Relaxed crystal structures

V4WB2P2 (Cmce), relaxed in PBEsol:
{"group": "Cmce", "cell": {"a": 11.917, "b": 5.889, "c": 5.846}, "sites": [["W", "4a", 0, 0, 0], ["V", "16g", 0.1248, 0.1698, 0.3263], ["B", "8f", 0, 0.1095, 0.609], ["P", "8d", 0.212, 0, 0]]}

Ti5Si2P2 (Cmce), relaxed in PBEsol:
{"group": "Cmce", "cell": {"a": 12.385, "b": 6.552, "c": 6.473}, "sites": [["Ti", "4a", 0, 0, 0], ["Ti", "16g", 0.1398, 0.1661, 0.3357], ["Si", "8f", 0, 0.1296, 0.6285], ["P", "8d", 0.201, 0, 0]]}

V5Si2P2 (Cmce), relaxed in PBEsol:
{"group": "Cmce", "cell": {"a": 11.883, "b": 6.293, "c": 6.171}, "sites": [["V", "4a", 0, 0, 0], ["V", "16g", 0.1391, 0.1676, 0.3398], ["Si", "8f", 0, 0.1307, 0.6333], ["P", "8d", 0.2026, 0, 0]]}

V5B2S2 (Cmce), relaxed in PBEsol:
{"group": "Cmce", "cell": {"a": 11.876, "b": 5.752, "c": 5.739}, "sites": [["V", "4a", 0, 0, 0], ["V", "16g", 0.123, 0.1726, 0.3255], ["B", "8f", 0, 0.111, 0.6115], ["S", "8d", 0.2077, 0, 0]]}

Ti4VB2S2 (Cmce), relaxed in PBEsol:
{"group": "Cmce", "cell": {"a": 11.973, "b": 6.065, "c": 6.022}, "sites": [["V", "4a", 0, 0, 0], ["Ti", "16g", 0.1245, 0.1731, 0.3267], ["B", "8f", 0, 0.1085, 0.6095], ["S", "8d", 0.2033, 0, 0]]}
